Relaxed structures from a DFT study of these cases:
- HfCl4 adsorbed on a full inhibitor layer of (dimethylamino)dimethyl(octyl)silane (bound by SiMe2(nOct)(NMe2) → SiC11H26N* + CH3*; 1.3 per nm²) on bare W(110)
- the reaction HfCl4 → HfCl3* + Cl* at a full inhibitor layer of (dimethylamino)dimethyl(octyl)silane (bound by SiMe2(nOct)(NMe2) → SiC11H26N* + CH3*; 1.3 per nm²) on bare W(110)
- HfCl4 adsorbed on a full inhibitor layer of (dimethylamino)dimethyl(octyl)silane (bound by SiMe2(nOct)(NMe2) → SiC11H26N* + CH3*; 1.3 per nm²), less one molecule per cell, on bare W(110)
- the reaction HfCl4 → HfCl3* + Cl* at a full inhibitor layer of (dimethylamino)dimethyl(octyl)silane (bound by SiMe2(nOct)(NMe2) → SiC11H26N* + CH3*; 1.3 per nm²), less one molecule per cell, on bare W(110)

They can include metastable forms and reference structures, such as a clean host or a free molecule. Learned potentials proposed many of the starting structures, and made any amorphous part.

A slab (C24Cl4H58HfN2Si2W84), relaxed in r2SCAN+rVV10 with the first 42 atoms held:
175
Lattice="12.9382 0 0 -5.9863 11.47 0 0 0 30" pbc="T T F"
W 3.862 0.273 6
W 11.586 0.819 6
W 6.373 1.365 6
W 1.159 1.912 6
W 8.883 2.458 6
W 3.669 3.004 6
W -1.545 3.55 6
W 6.179 4.096 6
W 0.965 4.643 6
W 8.69 5.189 6
W 3.476 5.735 6
W -1.738 6.281 6
W 5.986 6.827 6
W 0.772 7.374 6
W 8.497 7.92 6
W 3.283 8.466 6
W -1.931 9.012 6
W 5.793 9.558 6
W 0.579 10.104 6
W -4.635 10.651 6
W 3.09 11.197 6
W 0 0 8.235
W 7.724 0.546 8.235
W 2.51 1.092 8.235
W 10.235 1.639 8.235
W 5.021 2.185 8.235
W -0.193 2.731 8.235
W 7.531 3.277 8.235
W 2.317 3.823 8.235
W 10.042 4.37 8.235
W 4.828 4.916 8.235
W -0.386 5.462 8.235
W 7.338 6.008 8.235
W 2.124 6.554 8.235
W -3.09 7.101 8.235
W 4.635 7.647 8.235
W -0.579 8.193 8.235
W 7.145 8.739 8.235
W 1.931 9.285 8.235
W -3.283 9.832 8.235
W 4.441 10.378 8.235
W -0.772 10.924 8.235
W 3.871 0.288 10.471
W 11.582 0.828 10.476
W 6.386 1.344 10.453
W 1.157 1.935 10.454
W 8.893 2.454 10.468
W 3.676 3.017 10.462
W -1.548 3.568 10.48
W 6.183 4.092 10.492
W 0.969 4.644 10.474
W 8.697 5.184 10.472
W 3.487 5.722 10.477
W -1.733 6.302 10.473
W 5.985 6.819 10.48
W 0.769 7.377 10.489
W 8.493 7.917 10.459
W 3.277 8.452 10.485
W -1.932 9.028 10.474
W 5.791 9.561 10.468
W 0.573 10.086 10.482
W -4.634 10.658 10.469
W 3.08 11.178 10.472
W 0.016 0.03 12.605
W 7.713 0.53 12.6
W 2.536 1.127 12.624
W 10.263 1.605 12.614
W 7.584 3.231 12.605
W 2.327 3.793 12.61
W -3.119 7.117 12.594
W 4.625 7.634 12.627
W -3.338 9.84 12.62
W 4.482 10.39 12.642
W -0.79 11.012 12.636
W 5.068 2.247 12.676
W -0.181 2.728 12.696
W 10.06 4.362 12.676
W -0.458 5.498 12.688
W 7.385 6.008 12.655
W 2.162 6.568 12.688
W -0.633 8.214 12.738
W 7.132 8.789 12.651
W 4.902 4.943 12.765
W 1.895 9.232 12.764
C 5.361 8.932 14.322
C -2.587 11.16 14.304
H 0.476 2.17 14.502
H 7.537 5.097 14.49
H 2.927 0.642 14.678
H 4.898 9.878 14.721
H -1.547 11.21 14.722
Cl 2.242 5.075 14.779
H 6.394 8.951 14.758
Si -1.025 4.339 14.946
H 4.81 8.121 14.856
H -3.099 10.362 14.887
H 6.776 6.698 15.035
Si 5.469 3.149 15.051
N 5.49 5.013 15.136
H 9.883 2.875 15.243
C 6.818 5.615 15.195
Hf 0.911 7.21 15.235
Cl -1.061 8.61 15.228
Cl 2.051 9.519 15.193
H 0.496 0.023 15.271
H 7.911 2.638 15.265
C -0.051 2.724 15.349
H 9.394 4.553 15.517
C 10.206 3.837 15.638
H 11.341 1.235 15.693
H 0.865 3.055 15.845
H 6.607 0.521 15.934
C 7.062 2.648 15.961
H 3.119 2.873 15.973
H -2.354 6.548 16.117
H 4.578 6.652 16.139
C -0.674 1.589 16.167
H 7.31 5.452 16.162
H 8.022 9.257 16.24
C 0.303 0.425 16.286
C 4.129 2.605 16.281
N -0.487 5.543 16.324
C 4.788 5.594 16.301
H 8.957 0.472 16.398
H 4.17 1.516 16.355
H 3.855 5.097 16.516
H 1.274 0.799 16.639
C 6.976 1.28 16.639
H 7.308 3.399 16.725
H 10.335 3.685 16.716
H 5.829 10.378 16.819
C -1.68 6.21 16.902
C 8.307 0.809 17.217
H -0.951 1.942 17.168
H 1.14 4.488 17.23
H 5.428 5.506 17.187
H 8.592 6.992 17.189
C 6.791 10.758 17.179
H 4.318 3.002 17.284
C 7.797 9.618 17.255
H 6.238 1.328 17.447
Cl 2.054 7.266 17.394
C 0.143 4.845 17.473
H -1.371 7.073 17.495
H -2.223 5.527 17.561
H 8.824 1.659 17.682
H 6.387 8.05 17.697
H -4.19 9.998 17.651
H -0.479 4 17.791
H 3.824 9.927 17.769
H 1.478 10.401 17.879
C 7.324 8.45 18.11
C 8.36 7.339 18.203
H 6.6 11.141 18.189
H 0.24 5.538 18.307
C 2.16 11.173 18.254
H -3.644 7.755 18.595
C 3.49 10.528 18.622
H 6.993 5.724 18.698
H 4.244 11.313 18.753
H 7.668 0.132 19.142
H 8.676 5.377 19.096
C 7.922 6.166 19.069
H 7.078 8.809 19.117
H 2.737 8.829 19.699
C 3.455 9.637 19.862
H 4.436 9.157 19.971
H 7.738 6.486 20.097
H 9.915 0.868 20.756
H 2.084 10.714 21.142
C 3.119 10.359 21.167
C 10.033 0.058 21.479
H 5.094 11.213 21.452
H 3.164 9.633 21.985
H 9.834 0.47 22.469

A slab (C24H58N2Si2W84), relaxed in r2SCAN+rVV10 with the first 42 atoms held:
170
Lattice="12.9382 0 0 -5.9863 11.47 0 0 0 27.5" pbc="T T F"
W 3.862 0.273 6
W 11.586 0.819 6
W 6.373 1.365 6
W 1.159 1.912 6
W 8.883 2.458 6
W 3.669 3.004 6
W -1.545 3.55 6
W 6.179 4.096 6
W 0.965 4.643 6
W 8.69 5.189 6
W 3.476 5.735 6
W -1.738 6.281 6
W 5.986 6.827 6
W 0.772 7.374 6
W 8.497 7.92 6
W 3.283 8.466 6
W -1.931 9.012 6
W 5.793 9.558 6
W 0.579 10.104 6
W -4.635 10.651 6
W 3.09 11.197 6
W 0 0 8.235
W 7.724 0.546 8.235
W 2.51 1.092 8.235
W 10.235 1.639 8.235
W 5.021 2.185 8.235
W -0.193 2.731 8.235
W 7.531 3.277 8.235
W 2.317 3.823 8.235
W 10.042 4.37 8.235
W 4.828 4.916 8.235
W -0.386 5.462 8.235
W 7.338 6.008 8.235
W 2.124 6.554 8.235
W -3.09 7.101 8.235
W 4.635 7.647 8.235
W -0.579 8.193 8.235
W 7.145 8.739 8.235
W 1.931 9.285 8.235
W -3.283 9.832 8.235
W 4.441 10.378 8.235
W -0.772 10.924 8.235
W 1.173 1.908 10.434
W 3.869 0.275 10.475
W 11.585 0.822 10.477
W 6.384 1.355 10.469
W 8.885 2.458 10.464
W 3.665 3.025 10.472
W -1.541 3.575 10.472
W 6.171 4.09 10.492
W 0.961 4.639 10.478
W 8.678 5.185 10.478
W 3.475 5.737 10.477
W -1.74 6.285 10.466
W 5.983 6.816 10.497
W 0.76 7.353 10.486
W 8.502 7.924 10.466
W 3.287 8.469 10.477
W -1.928 9.023 10.476
W 5.792 9.56 10.477
W 0.589 10.101 10.461
W -4.635 10.653 10.479
W 3.088 11.202 10.465
W 0.008 0.061 12.624
W 7.718 0.517 12.617
W 2.528 1.107 12.64
W 10.272 1.625 12.614
W 5.029 2.217 12.645
W 2.358 3.821 12.605
W 10.063 4.375 12.604
W 7.364 6.03 12.625
W 2.15 6.569 12.629
W -3.092 7.123 12.618
W 4.612 7.636 12.638
W -0.607 8.204 12.605
W 1.898 9.274 12.618
W -0.209 2.772 12.656
W 7.571 3.258 12.678
W 7.13 8.783 12.675
W -3.318 9.825 12.656
W 4.46 10.39 12.661
W -0.781 10.952 12.679
W 4.869 4.927 12.835
W -0.388 5.478 12.815
C 5.359 8.951 14.345
C -2.526 11.1 14.353
H 3.005 0.586 14.731
H 8.344 3.385 14.65
H 4.89 9.908 14.723
H -1.469 11.136 14.74
H 6.392 8.976 14.781
Si 5.751 3.124 14.885
H 4.813 8.148 14.888
H -3.012 10.291 14.939
Si -0.503 3.752 15.022
H 1.844 5.517 15.018
H 7.371 5.601 14.964
H 8.973 1.316 15.13
N 5.347 4.923 15.097
N -0.255 5.613 15.055
H 7.317 0.782 15.228
H 0.332 1.009 15.35
C 7.59 2.945 15.369
H -2.268 6.182 15.424
H 1.177 7.107 15.445
H 6.191 6.814 15.529
H 10.007 4.152 15.575
C 6.458 5.76 15.567
C 1.053 6.025 15.577
H -1.075 7.471 15.617
C 8.028 1.51 15.665
H 1.757 3.007 15.842
H 3.396 4.498 15.766
H 3.855 6.208 15.843
C -1.265 6.404 15.784
H 10.513 2.516 15.966
C 10.825 3.56 15.989
C 4.209 5.184 15.99
H -4.94 10.317 15.991
C 0.733 2.926 16.224
H 7.764 3.592 16.237
H 3.829 2.302 16.303
H 5.209 1.209 16.367
C 0.359 1.448 16.362
C 4.917 2.261 16.354
H 6.722 5.512 16.603
H 1.154 5.779 16.642
H 8.596 7.903 16.642
H -0.665 1.354 16.742
H 2.565 10.543 16.701
H 10.028 0.004 16.836
H 2.322 0.763 16.947
H -1.205 6.199 16.861
H -1.982 3.853 17.037
H 4.503 5.056 17.04
C 8.243 1.159 17.134
H 4.072 8.757 17.071
C -5.035 10.58 17.054
C 1.276 0.589 17.223
H 0.697 3.422 17.205
H 5.24 2.708 17.3
H 6.848 10.407 17.305
C 3.049 11.334 17.288
H 9.066 5.475 17.392
H 8.79 1.975 17.621
H -3.105 9.826 17.63
H 7.282 1.076 17.654
C 8.448 8.18 17.696
H 7.382 8.018 17.906
C -4.159 9.655 17.885
H 2.624 6.876 17.957
H 1.844 8.445 18.122
C 4.019 8.528 18.141
H 1.185 0.876 18.279
H 4.842 7.833 18.34
C 8.942 5.796 18.43
H -2.595 7.43 18.363
C 2.694 7.844 18.453
C -3.655 7.27 18.588
H 7.905 5.6 18.717
H 5.237 10.206 18.708
C 3.208 10.902 18.741
H -4.259 9.915 18.947
H 9.581 5.162 19.048
C 4.249 9.802 18.953
H 2.235 10.584 19.134
H 9.488 0.302 19.339
H 2.584 7.676 19.528
H -3.79 7.57 19.633
H 4.28 9.541 20.017

A slab (C24Cl4H58HfN2Si2W84), relaxed in r2SCAN+rVV10 with the first 42 atoms held:
175
Lattice="12.9382 0 0 -5.9863 11.47 0 0 0 30" pbc="T T F"
W 3.862 0.273 6
W 11.586 0.819 6
W 6.373 1.365 6
W 1.159 1.912 6
W 8.883 2.458 6
W 3.669 3.004 6
W -1.545 3.55 6
W 6.179 4.096 6
W 0.965 4.643 6
W 8.69 5.189 6
W 3.476 5.735 6
W -1.738 6.281 6
W 5.986 6.827 6
W 0.772 7.374 6
W 8.497 7.92 6
W 3.283 8.466 6
W -1.931 9.012 6
W 5.793 9.558 6
W 0.579 10.104 6
W -4.635 10.651 6
W 3.09 11.197 6
W 0 0 8.235
W 7.724 0.546 8.235
W 2.51 1.092 8.235
W 10.235 1.639 8.235
W 5.021 2.185 8.235
W -0.193 2.731 8.235
W 7.531 3.277 8.235
W 2.317 3.823 8.235
W 10.042 4.37 8.235
W 4.828 4.916 8.235
W -0.386 5.462 8.235
W 7.338 6.008 8.235
W 2.124 6.554 8.235
W -3.09 7.101 8.235
W 4.635 7.647 8.235
W -0.579 8.193 8.235
W 7.145 8.739 8.235
W 1.931 9.285 8.235
W -3.283 9.832 8.235
W 4.441 10.378 8.235
W -0.772 10.924 8.235
W 5.789 9.552 10.449
W -4.639 10.661 10.443
W 3.092 11.208 10.445
W 3.859 0.267 10.475
W 11.577 0.829 10.462
W 6.377 1.353 10.462
W 1.163 1.925 10.454
W 8.886 2.473 10.473
W 3.666 3.011 10.482
W -1.541 3.579 10.5
W 6.181 4.085 10.483
W 0.959 4.64 10.497
W 8.683 5.204 10.476
W 3.478 5.718 10.459
W -1.737 6.282 10.503
W 5.974 6.806 10.479
W 0.769 7.346 10.49
W 8.508 7.931 10.468
W 3.279 8.467 10.463
W -1.93 9.001 10.475
W 0.576 10.091 10.467
W 12.919 0.006 12.528
W 7.746 0.54 12.604
W 10.236 1.62 12.619
W 7.562 3.265 12.649
W 2.337 3.843 12.628
W 7.356 5.999 12.591
W 2.118 6.544 12.622
W 4.633 7.636 12.594
W 7.087 8.767 12.614
W 1.986 9.346 12.581
W -3.355 9.902 12.647
W 2.538 1.109 12.658
W 5.01 2.198 12.659
W -0.161 2.701 12.696
W 10.079 4.352 12.686
W -0.597 8.15 12.686
W 4.456 10.386 12.657
W -0.726 10.92 12.7
W 4.85 4.91 12.805
W -3.112 7.164 12.768
W -0.406 5.41 12.869
C 5.319 8.904 14.343
Cl 1.318 8.084 14.534
H 2.498 0.737 14.622
H 0.106 1.751 14.603
C -3.528 11.043 14.626
H 6.365 8.958 14.746
H 4.875 9.9 14.665
H 8.053 3.472 14.836
H 7.356 5.447 14.797
Si -1.448 3.878 14.874
H 7.517 0.866 14.984
Si 5.545 3.14 14.959
N 5.299 4.995 15.04
H 4.796 8.185 14.998
Hf -2.083 9.095 14.98
H 1.539 4.137 15.139
H -4.493 10.834 15.075
N -0.246 5.268 15.194
Cl -3.809 7.305 15.244
Cl -0.393 10.871 15.183
H 6.321 6.823 15.299
C -0.458 2.315 15.406
C 6.491 5.756 15.41
C 7.346 2.95 15.54
H -2.826 11.023 15.505
H 6.783 11.026 15.528
H 10.824 0.915 15.566
H 8.984 1.564 15.578
C 1.061 4.915 15.744
H 1.694 5.8 15.74
H 3.921 6.442 15.729
C 7.905 1.553 15.759
H 3.373 4.769 15.826
H -1.81 6.513 15.857
H 0.361 2.652 16.048
C 4.227 5.416 15.951
C -0.789 6.277 16.117
H -0.172 7.174 16.124
C 11.681 1.248 16.166
H 3.397 2.641 16.165
H 2.312 10.553 16.191
C 10.306 4.045 16.347
H 9.644 4.907 16.284
C 4.458 2.479 16.363
H 9.702 3.149 16.438
H 6.791 5.567 16.448
C 12.55 0.044 16.488
H 4.61 1.405 16.458
H 7.481 3.545 16.453
H 0.973 4.563 16.782
H 7.486 9.041 16.784
H 0.576 0.387 16.886
H 4.564 5.364 16.994
H 5.109 9.996 16.968
C 7.647 0.909 17.114
H 11.277 1.681 17.086
H -0.795 5.903 17.147
H 2.586 8.386 17.115
C 2.349 11.017 17.186
H 6.574 0.801 17.29
H 4.717 2.941 17.322
H -2.033 4.132 17.259
C 5.994 10.456 17.422
H 3.409 11.169 17.405
Cl -2.074 9.11 17.454
C 7.027 9.375 17.724
H 5.699 7.685 17.822
H 8.024 1.57 17.906
H 8.1 6.876 17.883
H 0.689 9.89 17.95
C 2.466 8.693 18.164
C 1.749 10.041 18.187
H -5.088 9.805 18.305
C 6.469 8.158 18.448
H 5.652 10.918 18.357
H 0.735 7.472 18.512
H 3.482 8.808 18.563
H 6.263 5.38 18.786
H 2.261 6.634 18.754
C 7.545 7.135 18.793
C 1.743 7.585 18.925
H 1.782 10.472 19.194
C 6.988 5.875 19.441
H 5.955 8.471 19.366
H 8.282 7.6 19.456
H 7.776 5.154 19.665
H 6.471 6.106 20.376
C 1.647 7.847 20.423
H 1.043 8.73 20.634
H 1.191 7.006 20.947
H 2.639 8.01 20.854

A slab (C24Cl4H58HfN2Si2W84), relaxed in r2SCAN+rVV10 with the first 42 atoms held:
175
Lattice="12.9382 0 0 -5.9863 11.47 0 0 0 30" pbc="T T F"
W 3.862 0.273 6
W 11.586 0.819 6
W 6.373 1.365 6
W 1.159 1.912 6
W 8.883 2.458 6
W 3.669 3.004 6
W -1.545 3.55 6
W 6.179 4.096 6
W 0.965 4.643 6
W 8.69 5.189 6
W 3.476 5.735 6
W -1.738 6.281 6
W 5.986 6.827 6
W 0.772 7.374 6
W 8.497 7.92 6
W 3.283 8.466 6
W -1.931 9.012 6
W 5.793 9.558 6
W 0.579 10.104 6
W -4.635 10.651 6
W 3.09 11.197 6
W 0 0 8.235
W 7.724 0.546 8.235
W 2.51 1.092 8.235
W 10.235 1.639 8.235
W 5.021 2.185 8.235
W -0.193 2.731 8.235
W 7.531 3.277 8.235
W 2.317 3.823 8.235
W 10.042 4.37 8.235
W 4.828 4.916 8.235
W -0.386 5.462 8.235
W 7.338 6.008 8.235
W 2.124 6.554 8.235
W -3.09 7.101 8.235
W 4.635 7.647 8.235
W -0.579 8.193 8.235
W 7.145 8.739 8.235
W 1.931 9.285 8.235
W -3.283 9.832 8.235
W 4.441 10.378 8.235
W -0.772 10.924 8.235
W 1.187 1.906 10.422
W -4.642 10.657 10.448
W 3.868 0.267 10.48
W 11.575 0.827 10.465
W 6.37 1.345 10.458
W 8.885 2.469 10.467
W 3.671 3.012 10.49
W -1.55 3.582 10.474
W 6.177 4.085 10.49
W 0.965 4.64 10.485
W 8.695 5.207 10.493
W 3.477 5.72 10.466
W -1.735 6.285 10.5
W 5.976 6.804 10.482
W 0.769 7.347 10.489
W 8.504 7.928 10.476
W 3.28 8.469 10.468
W -1.933 9.002 10.476
W 5.786 9.552 10.452
W 0.577 10.087 10.467
W 3.089 11.208 10.452
W 12.909 0.037 12.551
W 7.756 0.548 12.606
W 2.522 1.121 12.649
W 10.251 1.598 12.638
W -0.207 2.717 12.597
W 7.539 3.238 12.61
W 2.315 3.841 12.631
W 7.336 5.998 12.613
W 2.114 6.554 12.622
W 4.623 7.633 12.603
W 7.08 8.776 12.615
W 1.979 9.346 12.6
W 5.035 2.204 12.702
W 10.057 4.39 12.658
W -0.602 8.15 12.688
W -3.37 9.903 12.657
W 4.453 10.376 12.67
W -0.737 10.926 12.694
W 4.831 4.905 12.819
W -0.374 5.398 12.836
W -3.11 7.177 12.788
C 5.346 8.916 14.337
Cl 1.234 8.112 14.573
H 2.434 0.693 14.652
H 7.368 5.321 14.652
H 6.405 8.95 14.716
H 4.911 9.894 14.709
C -3.645 11.014 14.669
H 9.544 4.409 14.779
Si -0.951 3.44 14.881
H 1.718 4.081 15.002
H 4.841 8.164 14.97
Hf -2.06 9.135 14.977
Si 5.447 3.098 15.093
N 5.302 4.982 15.064
N -0.144 5.083 15.135
H -4.654 10.842 15.053
H 6.41 6.779 15.166
Cl -0.44 10.999 15.159
C 6.549 5.71 15.306
Cl -3.701 7.264 15.283
C 10.209 3.761 15.401
H 12.395 0.433 15.46
H 7.69 0.892 15.533
H 9.716 2.795 15.472
H 7.818 3.492 15.52
H 1.806 5.801 15.452
C 1.236 4.885 15.579
H -3.013 10.95 15.603
H 4.047 6.53 15.797
H -1.804 6.137 15.892
H 3.107 2.689 15.987
C 4.338 5.505 16.046
C 7.073 2.909 16.068
H 3.454 4.888 16.064
C -0.774 5.943 16.148
H -0.238 6.887 16.234
C -0.284 2.381 16.324
H 0.809 2.355 16.257
C 4.129 2.521 16.328
H 6.936 5.552 16.319
C 12.162 0.942 16.408
C 7.715 1.564 16.402
H 10.164 4.243 16.385
H 11.067 0.897 16.489
H 4.256 1.445 16.46
H 8.782 1.733 16.587
H 1.264 4.591 16.637
H 7.003 9.77 16.557
H 6.921 3.466 17.006
H 4.783 5.501 17.049
H -0.738 5.467 17.137
H 1.924 10.367 17.062
H -0.528 2.912 17.258
H 4.266 2.988 17.308
H 7.652 7.652 17.436
Cl -1.836 9.026 17.431
H 5.505 9.928 17.456
C 6.582 10.143 17.5
C 12.799 0.175 17.566
H 0.942 0.365 17.564
H 6.153 0.568 17.561
C 7.21 0.839 17.643
H 3.377 8.627 17.615
H 1.961 6.556 17.683
H 0.971 7.995 17.927
C 2.067 11.065 17.897
H 3.128 11.354 17.871
H 8.43 5.371 18.203
H 6.131 7.532 18.308
C 1.775 7.394 18.357
C 7.176 7.86 18.402
H 12.425 0.572 18.518
H 7.292 1.518 18.502
C 3.039 8.213 18.574
C 7.222 9.363 18.64
H -4.668 9.67 18.74
H 3.846 7.559 18.92
H 6.88 5.16 19.025
C 7.896 5.551 19.142
H 0.796 9.903 19.191
C 1.786 10.369 19.222
H 1.407 6.985 19.302
C 7.878 7.037 19.473
H 8.906 7.401 19.578
C 2.856 9.34 19.59
H 6.73 9.612 19.588
H 3.813 9.861 19.717
H 8.387 4.963 19.919
H 1.743 11.121 20.017
H 7.39 7.198 20.441
H 2.613 8.898 20.563

A slab (C24H58N2Si2W84), relaxed in r2SCAN+rVV10 with the first 42 atoms held:
170
Lattice="12.9382 0 0 -5.9863 11.47 0 0 0 27.5" pbc="T T F"
W 3.862 0.273 6
W 11.586 0.819 6
W 6.373 1.365 6
W 1.159 1.912 6
W 8.883 2.458 6
W 3.669 3.004 6
W -1.545 3.55 6
W 6.179 4.096 6
W 0.965 4.643 6
W 8.69 5.189 6
W 3.476 5.735 6
W -1.738 6.281 6
W 5.986 6.827 6
W 0.772 7.374 6
W 8.497 7.92 6
W 3.283 8.466 6
W -1.931 9.012 6
W 5.793 9.558 6
W 0.579 10.104 6
W -4.635 10.651 6
W 3.09 11.197 6
W 0 0 8.235
W 7.724 0.546 8.235
W 2.51 1.092 8.235
W 10.235 1.639 8.235
W 5.021 2.185 8.235
W -0.193 2.731 8.235
W 7.531 3.277 8.235
W 2.317 3.823 8.235
W 10.042 4.37 8.235
W 4.828 4.916 8.235
W -0.386 5.462 8.235
W 7.338 6.008 8.235
W 2.124 6.554 8.235
W -3.09 7.101 8.235
W 4.635 7.647 8.235
W -0.579 8.193 8.235
W 7.145 8.739 8.235
W 1.931 9.285 8.235
W -3.283 9.832 8.235
W 4.441 10.378 8.235
W -0.772 10.924 8.235
W 1.172 1.909 10.434
W 3.869 0.274 10.475
W 11.585 0.822 10.477
W 6.384 1.355 10.469
W 8.885 2.458 10.464
W 3.665 3.025 10.473
W -1.542 3.575 10.472
W 6.171 4.09 10.492
W 0.961 4.639 10.478
W 8.679 5.185 10.478
W 3.475 5.737 10.476
W -1.74 6.285 10.466
W 5.983 6.816 10.497
W 0.76 7.353 10.486
W 8.502 7.924 10.466
W 3.287 8.469 10.476
W -1.928 9.023 10.476
W 5.792 9.56 10.477
W 0.589 10.1 10.461
W -4.635 10.653 10.479
W 3.088 11.202 10.465
W 0.008 0.063 12.625
W 7.717 0.516 12.616
W 2.527 1.107 12.64
W 10.271 1.625 12.614
W 5.03 2.217 12.645
W 2.361 3.82 12.604
W 10.065 4.375 12.605
W 7.364 6.03 12.625
W 2.152 6.569 12.628
W -3.093 7.123 12.618
W 4.612 7.637 12.638
W -0.607 8.204 12.605
W 1.898 9.273 12.618
W -0.208 2.772 12.658
W 7.571 3.257 12.68
W 7.131 8.783 12.674
W -3.319 9.825 12.656
W 4.46 10.39 12.661
W -0.781 10.952 12.679
W 4.87 4.927 12.836
W -0.386 5.478 12.815
C 5.361 8.951 14.345
C -2.527 11.1 14.353
H 8.355 3.386 14.644
H 3.005 0.586 14.729
H 4.893 9.909 14.723
H -1.47 11.135 14.742
H 6.395 8.977 14.779
Si 5.76 3.125 14.882
H 4.816 8.149 14.89
H -3.015 10.293 14.939
Si -0.489 3.757 15.025
H 1.862 5.519 15.006
H 7.377 5.602 14.959
H 8.993 1.326 15.139
N 5.354 4.922 15.097
N -0.237 5.618 15.054
H 7.338 0.784 15.213
H 0.29 1.021 15.386
C 7.6 2.948 15.363
H -2.245 6.191 15.444
H 1.198 7.112 15.431
H 6.197 6.814 15.527
H 10.02 4.149 15.562
C 6.465 5.76 15.565
C 1.073 6.03 15.567
H -1.047 7.479 15.615
C 8.041 1.514 15.661
H 1.773 3.003 15.82
H 3.406 4.495 15.776
C -1.238 6.413 15.79
H 3.865 6.205 15.853
H 10.532 2.517 15.965
C 10.838 3.563 15.987
C 4.22 5.18 15.996
H -4.959 10.333 15.994
C 0.756 2.939 16.224
H 7.774 3.598 16.23
H 3.846 2.305 16.312
H 5.22 1.203 16.356
C 0.369 1.467 16.391
C 4.934 2.257 16.352
H 6.732 5.513 16.599
H 1.18 5.789 16.632
H 8.605 7.912 16.621
H 2.568 10.545 16.688
H -0.637 1.391 16.821
H 10.028 0.006 16.854
H 2.349 0.768 16.894
H -1.165 6.214 16.867
H -1.979 3.861 17.035
H 4.519 5.05 17.045
C 8.238 1.158 17.131
H 4.088 8.758 17.079
C -5.013 10.595 17.061
C 1.314 0.602 17.215
H 0.747 3.45 17.197
H 5.269 2.698 17.297
C 3.042 11.332 17.289
H 9.073 5.479 17.369
H 6.879 10.43 17.35
H 7.272 1.074 17.64
H 8.781 1.972 17.628
H -3.069 9.829 17.567
C 8.478 8.191 17.678
H 7.414 8.038 17.907
C -4.115 9.664 17.858
H 2.651 6.855 17.953
H 1.849 8.416 18.087
C 4.022 8.527 18.148
H 1.274 0.891 18.273
H -2.56 7.427 18.315
C 8.965 5.804 18.407
C 2.7 7.83 18.441
H 4.85 7.841 18.359
C -3.618 7.276 18.556
H 7.93 5.618 18.709
H 5.213 10.219 18.733
C 3.176 10.889 18.742
H -4.177 9.922 18.923
H 9.607 5.166 19.019
C 4.227 9.802 18.965
H 2.2 10.554 19.111
H 9.43 0.288 19.353
H 2.572 7.671 19.515
H -3.734 7.578 19.603
H 4.248 9.539 20.029
